Relaxed structures from a DFT study of the Σ9 (114)[1-10] symmetric tilt grain boundary in bcc Nb

They can include metastable forms and reference structures, such as a clean host or a free molecule. Learned potentials proposed many of the starting structures, and made any amorphous part.

One form of the boundary (Nb64), relaxed in r2SCAN:
64
Lattice="4.6718 0 0 0 9.9103 0 0 0 25.0882" pbc="T T T"
Nb 0.553 0.255 0.141
Nb 2.874 5.266 0.129
Nb 2.908 2.478 0.917
Nb 0.549 7.433 0.917
Nb 0.553 4.7 1.693
Nb 2.874 9.599 1.705
Nb 0.542 1.9 2.45
Nb 2.904 6.871 2.519
Nb 2.876 4.129 3.219
Nb 0.546 9.04 3.273
Nb 2.84 1.349 3.969
Nb 0.63 6.339 4.069
Nb 0.415 3.627 4.756
Nb 2.901 8.57 4.842
Nb 0.562 0.922 5.56
Nb 3.201 5.844 5.663
Nb 2.421 2.931 6.263
Nb 0.42 8.109 6.463
Nb 3.333 0.389 7.159
Nb 1.339 5.344 7.219
Nb 4.252 3.154 7.915
Nb 2.251 7.886 8.115
Nb 1.471 0.889 8.715
Nb 4.11 5.877 8.818
Nb 1.771 3.615 9.536
Nb 4.257 8.582 9.622
Nb 4.042 1.384 10.309
Nb 1.831 6.304 10.409
Nb 4.126 4.085 11.105
Nb 1.796 9.084 11.159
Nb 1.768 1.916 11.859
Nb 4.129 6.856 11.928
Nb 1.798 4.644 12.673
Nb 4.119 9.655 12.686
Nb 4.123 2.478 13.461
Nb 1.764 7.433 13.461
Nb 1.798 0.311 14.249
Nb 4.119 5.21 14.237
Nb 4.129 8.01 14.994
Nb 1.768 3.039 15.063
Nb 4.126 0.87 15.817
Nb 1.796 5.781 15.763
Nb 1.831 8.562 16.513
Nb 4.042 3.571 16.613
Nb 4.257 6.283 17.3
Nb 1.771 1.34 17.386
Nb 4.11 8.988 18.104
Nb 1.471 4.066 18.207
Nb 2.251 6.979 18.807
Nb 4.252 1.802 19.007
Nb 1.339 9.521 19.703
Nb 3.333 4.566 19.763
Nb 0.42 6.757 20.46
Nb 2.421 2.024 20.659
Nb 3.201 9.022 21.259
Nb 0.562 4.033 21.362
Nb 2.901 6.296 22.08
Nb 0.415 1.328 22.167
Nb 0.63 8.526 22.854
Nb 2.84 3.606 22.953
Nb 0.546 5.825 23.649
Nb 2.876 0.826 23.703
Nb 2.904 7.994 24.404
Nb 0.542 3.055 24.472

One form of the boundary (Nb34), relaxed in r2SCAN:
{"group": "P2_1/c", "cell": {"a": 4.672, "b": 26.671, "c": 5.478, "beta": 115.24}, "sites": [["Nb", "2a", 0, 0, 0], ["Nb", "4e", 0.1026, 0.2058, 0.122], ["Nb", "4e", 0.1143, 0.6165, 0.7259], ["Nb", "4e", 0.1665, 0.0877, 0.3299], ["Nb", "4e", 0.2769, 0.5293, 0.0572], ["Nb", "4e", 0.3162, 0.7318, 0.939], ["Nb", "4e", 0.3199, 0.1753, 0.6849], ["Nb", "4e", 0.3828, 0.6453, 0.275], ["Nb", "4e", 0.4421, 0.0586, 0.886]]}

One form of the boundary (Nb32), relaxed in r2SCAN:
{"group": "Cmcm", "cell": {"a": 4.672, "b": 9.91, "c": 25.144}, "sites": [["Nb", "4c", 0, 0.0813, 0.25], ["Nb", "4c", 0, 0.372, 0.25], ["Nb", "8f", 0, 0.024, 0.6078], ["Nb", "8f", 0, 0.1398, 0.0169], ["Nb", "8f", 0, 0.1924, 0.6949], ["Nb", "8f", 0, 0.2503, 0.1395], ["Nb", "8f", 0, 0.3016, 0.578], ["Nb", "8f", 0, 0.4187, 0.0454], ["Nb", "8f", 0, 0.4638, 0.6704]]}

One form of the boundary (Nb70), relaxed in r2SCAN:
70
Lattice="4.6718 0 0 0 9.9103 0 0 0 27.4366" pbc="T T T"
Nb 0.744 3.276 0.093
Nb 3.112 5.474 0.705
Nb 0.7 0.562 0.821
Nb 0.761 7.739 1.432
Nb 3.06 2.702 1.669
Nb 0.833 4.913 2.269
Nb 3.028 0.029 2.396
Nb 3.229 7.237 2.904
Nb 0.623 2.206 3.268
Nb 3.276 4.331 3.869
Nb 0.799 9.444 3.998
Nb 1.044 6.72 4.304
Nb 2.569 1.56 4.896
Nb 1.168 4.108 5.687
Nb 3.504 6.145 5.687
Nb 3.504 8.785 5.687
Nb 4.438 1.56 6.477
Nb 1.292 6.72 7.069
Nb 1.537 9.444 7.375
Nb 3.732 4.331 7.504
Nb 1.713 2.206 8.105
Nb 3.778 7.237 8.469
Nb 3.98 0.029 8.977
Nb 1.502 4.913 9.104
Nb 3.948 2.702 9.704
Nb 1.575 7.739 9.941
Nb 1.636 0.562 10.552
Nb 3.896 5.474 10.668
Nb 1.592 3.276 11.28
Nb 3.965 8.277 11.441
Nb 3.967 1.091 12.123
Nb 1.586 6.051 12.234
Nb 3.922 3.859 12.857
Nb 1.631 8.819 12.968
Nb 1.629 1.633 13.65
Nb 3.928 6.634 13.812
Nb 1.56 4.437 14.424
Nb 3.972 9.348 14.539
Nb 3.911 2.171 15.15
Nb 1.612 7.209 15.387
Nb 3.838 4.997 15.988
Nb 1.644 9.882 16.114
Nb 1.442 2.673 16.623
Nb 4.049 7.704 16.986
Nb 1.396 5.579 17.588
Nb 3.873 0.466 17.717
Nb 3.628 3.19 18.023
Nb 2.102 8.35 18.614
Nb 1.168 1.125 19.405
Nb 1.168 3.765 19.405
Nb 3.504 5.802 19.405
Nb 0.234 8.35 20.196
Nb 3.38 3.19 20.787
Nb 3.135 0.466 21.093
Nb 0.94 5.579 21.222
Nb 2.959 7.704 21.823
Nb 0.893 2.673 22.187
Nb 0.692 9.882 22.695
Nb 3.169 4.997 22.822
Nb 0.724 7.209 23.422
Nb 3.097 2.171 23.659
Nb 3.036 9.348 24.271
Nb 0.776 4.437 24.386
Nb 3.08 6.634 24.998
Nb 0.707 1.633 25.16
Nb 0.705 8.819 25.841
Nb 3.085 3.859 25.952
Nb 0.749 6.051 26.576
Nb 3.04 1.091 26.687
Nb 3.043 8.277 27.368

The boundary's supercell (Nb128), relaxed in r2SCAN:
128
Lattice="9.3435 0 0 4.6718 9.9103 0 0 0 25.0882" pbc="T T T"
Nb 0.55 0.26 0.142
Nb 5.222 0.26 0.142
Nb 2.87 5.264 0.126
Nb 7.542 5.264 0.126
Nb 2.907 2.477 0.916
Nb 7.579 2.477 0.916
Nb 5.215 7.433 0.916
Nb 9.886 7.433 0.916
Nb 5.221 4.694 1.691
Nb 9.893 4.694 1.69
Nb 7.541 9.6 1.706
Nb 12.213 9.6 1.706
Nb 5.214 1.894 2.454
Nb 9.886 1.894 2.454
Nb 7.572 6.865 2.512
Nb 12.244 6.865 2.511
Nb 2.88 4.115 3.216
Nb 7.551 4.114 3.216
Nb 5.215 9.029 3.274
Nb 9.887 9.029 3.274
Nb 2.84 1.337 3.974
Nb 7.511 1.337 3.974
Nb 5.304 6.324 4.061
Nb 9.976 6.324 4.06
Nb 5.096 3.61 4.753
Nb 9.767 3.61 4.753
Nb 7.568 8.557 4.843
Nb 12.24 8.557 4.843
Nb 0.567 0.906 5.56
Nb 5.238 0.906 5.561
Nb 3.206 5.823 5.651
Nb 7.878 5.822 5.651
Nb 2.42 2.929 6.275
Nb 7.091 2.929 6.276
Nb 5.076 8.099 6.46
Nb 9.748 8.098 6.459
Nb 3.336 0.394 7.165
Nb 8.008 0.395 7.165
Nb 6.004 5.35 7.212
Nb 10.676 5.349 7.213
Nb 4.264 3.145 7.916
Nb 8.935 3.144 7.916
Nb 6.922 7.884 8.099
Nb 11.592 7.885 8.099
Nb 1.462 0.869 8.725
Nb 6.134 0.869 8.726
Nb 4.102 5.862 8.817
Nb 8.774 5.861 8.817
Nb 1.773 3.603 9.533
Nb 6.444 3.603 9.533
Nb 4.246 8.565 9.622
Nb 8.917 8.565 9.623
Nb 4.037 1.37 10.315
Nb 8.709 1.37 10.315
Nb 6.502 6.293 10.403
Nb 11.173 6.293 10.403
Nb 4.127 4.074 11.103
Nb 8.798 4.074 11.103
Nb 6.463 9.07 11.16
Nb 11.134 9.07 11.16
Nb 1.77 1.91 11.864
Nb 6.442 1.91 11.864
Nb 4.128 6.85 11.922
Nb 8.8 6.85 11.922
Nb 6.474 4.646 12.671
Nb 11.145 4.646 12.67
Nb 13.466 9.65 12.686
Nb 8.794 9.65 12.686
Nb 4.129 2.478 13.46
Nb 8.801 2.478 13.46
Nb 6.436 7.433 13.461
Nb 11.108 7.433 13.46
Nb 4.123 5.216 14.235
Nb 8.795 5.216 14.235
Nb 1.802 0.31 14.25
Nb 6.474 0.31 14.25
Nb 4.129 8.017 14.998
Nb 8.801 8.016 14.999
Nb 1.771 3.046 15.056
Nb 6.443 3.046 15.056
Nb 4.128 0.882 15.818
Nb 8.8 0.882 15.818
Nb 6.464 5.796 15.76
Nb 11.136 5.796 15.76
Nb 6.504 8.573 16.518
Nb 11.175 8.573 16.518
Nb 4.039 3.586 16.605
Nb 8.711 3.586 16.605
Nb 4.248 6.301 17.297
Nb 8.92 6.3 17.297
Nb 1.776 1.353 17.387
Nb 6.447 1.354 17.387
Nb 8.777 9.005 18.105
Nb 13.449 9.005 18.104
Nb 6.137 4.088 18.195
Nb 10.809 4.087 18.195
Nb 6.924 6.981 18.82
Nb 11.595 6.981 18.82
Nb 4.267 1.812 19.003
Nb 8.939 1.811 19.004
Nb 6.007 9.516 19.709
Nb 10.679 9.516 19.709
Nb 3.339 4.561 19.757
Nb 8.011 4.561 19.756
Nb 5.08 6.766 20.461
Nb 9.752 6.765 20.46
Nb 2.423 2.025 20.643
Nb 7.094 2.026 20.644
Nb 7.881 9.041 21.27
Nb 12.553 9.041 21.269
Nb 5.241 4.049 21.361
Nb 9.913 4.049 21.361
Nb 7.571 6.307 22.077
Nb 12.243 6.308 22.077
Nb 5.098 1.345 22.167
Nb 9.769 1.345 22.166
Nb 2.842 3.617 22.947
Nb 7.514 3.617 22.947
Nb 5.306 8.541 22.859
Nb 9.978 8.541 22.859
Nb 5.217 5.836 23.647
Nb 9.889 5.836 23.647
Nb 2.881 0.84 23.704
Nb 7.553 0.84 23.704
Nb 7.574 8 24.409
Nb 12.245 8 24.408
Nb 5.215 3.06 24.466
Nb 9.887 3.06 24.466

The cleaved cell (Nb64), relaxed in r2SCAN:
64
Lattice="4.6718 0 0 0 9.9103 0 0 0 38.0882" pbc="T T F"
Nb 4.131 2.758 7.23
Nb 1.778 7.717 7.213
Nb 1.785 0.67 7.824
Nb 4.121 5.621 7.823
Nb 1.788 3.465 8.511
Nb 4.119 8.42 8.486
Nb 4.124 1.32 9.315
Nb 1.78 6.279 9.3
Nb 4.122 4.09 10.016
Nb 1.786 9.054 10.001
Nb 4.113 6.885 10.828
Nb 1.793 1.926 10.859
Nb 1.781 4.723 11.613
Nb 4.138 9.695 11.618
Nb 4.13 2.588 12.434
Nb 1.782 7.543 12.373
Nb 4.118 5.312 13.143
Nb 1.823 0.396 13.161
Nb 4.155 8.089 13.915
Nb 1.774 3.129 14.012
Nb 4.144 0.956 14.743
Nb 1.813 5.88 14.672
Nb 1.855 8.66 15.428
Nb 4.053 3.667 15.541
Nb 4.283 6.38 16.219
Nb 1.785 1.433 16.327
Nb 4.135 9.073 17.032
Nb 1.477 4.157 17.147
Nb 2.279 7.057 17.733
Nb 4.271 1.87 17.946
Nb 1.367 9.593 18.632
Nb 3.357 4.633 18.679
Nb 0.442 6.827 19.381
Nb 2.436 2.102 19.601
Nb 3.24 9.107 20.177
Nb 0.582 4.115 20.293
Nb 2.93 6.387 20.994
Nb 0.429 1.423 21.105
Nb 0.664 8.629 21.771
Nb 2.861 3.71 21.89
Nb 2.906 0.937 22.644
Nb 0.574 5.926 22.571
Nb 2.944 8.097 23.337
Nb 0.561 3.149 23.436
Nb 2.891 5.351 24.131
Nb 0.599 0.357 24.15
Nb 0.587 7.536 24.92
Nb 2.929 2.579 24.988
Nb 0.572 4.793 25.695
Nb 2.935 9.731 25.699
Nb 0.597 1.965 26.5
Nb 2.92 6.921 26.464
Nb 0.591 9.069 27.245
Nb 2.921 4.121 27.258
Nb 2.933 1.334 28.103
Nb 0.584 6.285 28.082
Nb 0.593 3.511 28.798
Nb 2.923 8.464 28.778
Nb 0.591 0.696 29.608
Nb 2.925 5.656 29.594
Nb 2.929 2.849 30.286
Nb 0.586 7.805 30.265
Nb 0.591 4.94 30.874
Nb 2.924 9.886 30.875

The cleaved cell (Nb64), relaxed in r2SCAN:
64
Lattice="4.6718 0 0 0 9.9103 0 0 0 38.0882" pbc="T T F"
Nb 1.787 5.213 6.839
Nb 1.765 7.772 7.39
Nb 4.123 3.051 7.538
Nb 1.78 0.67 8.181
Nb 4.118 5.78 8.154
Nb 1.786 3.562 8.887
Nb 4.116 8.498 8.857
Nb 4.122 1.342 9.605
Nb 1.771 6.309 9.685
Nb 1.785 9.049 10.396
Nb 4.115 4.071 10.464
Nb 1.788 1.904 11.17
Nb 4.109 6.885 11.243
Nb 1.77 4.702 12.019
Nb 4.133 9.699 11.975
Nb 1.776 7.502 12.731
Nb 4.12 2.529 12.804
Nb 1.813 0.355 13.547
Nb 4.107 5.269 13.544
Nb 4.145 8.063 14.282
Nb 1.76 3.086 14.375
Nb 4.129 0.923 15.126
Nb 1.799 5.84 15.075
Nb 1.838 8.623 15.804
Nb 4.041 3.626 15.931
Nb 4.271 6.333 16.611
Nb 1.765 1.396 16.704
Nb 4.115 9.038 17.402
Nb 1.468 4.116 17.543
Nb 2.262 7.032 18.102
Nb 4.24 1.841 18.326
Nb 1.341 9.57 19.015
Nb 3.335 4.615 19.073
Nb 0.436 6.796 19.762
Nb 2.414 2.077 19.986
Nb 3.208 9.071 20.545
Nb 0.562 4.083 20.686
Nb 2.912 6.351 21.384
Nb 0.406 1.378 21.478
Nb 0.635 8.581 22.158
Nb 2.838 3.668 22.284
Nb 2.878 0.885 23.013
Nb 0.547 5.878 22.963
Nb 2.917 8.041 23.713
Nb 0.531 3.107 23.806
Nb 0.57 0.314 24.544
Nb 2.863 5.31 24.541
Nb 0.557 7.484 25.284
Nb 2.901 2.547 25.357
Nb 0.543 4.744 26.113
Nb 2.906 9.657 26.07
Nb 0.568 1.93 26.845
Nb 2.889 6.859 26.918
Nb 0.562 9.026 27.624
Nb 2.891 4.094 27.692
Nb 2.906 1.354 28.403
Nb 0.554 6.298 28.484
Nb 0.561 3.542 29.231
Nb 2.891 8.517 29.202
Nb 0.559 0.825 29.934
Nb 2.897 5.625 29.907
Nb 0.553 8.006 30.551
Nb 2.912 2.817 30.698
Nb 2.889 0.258 31.249
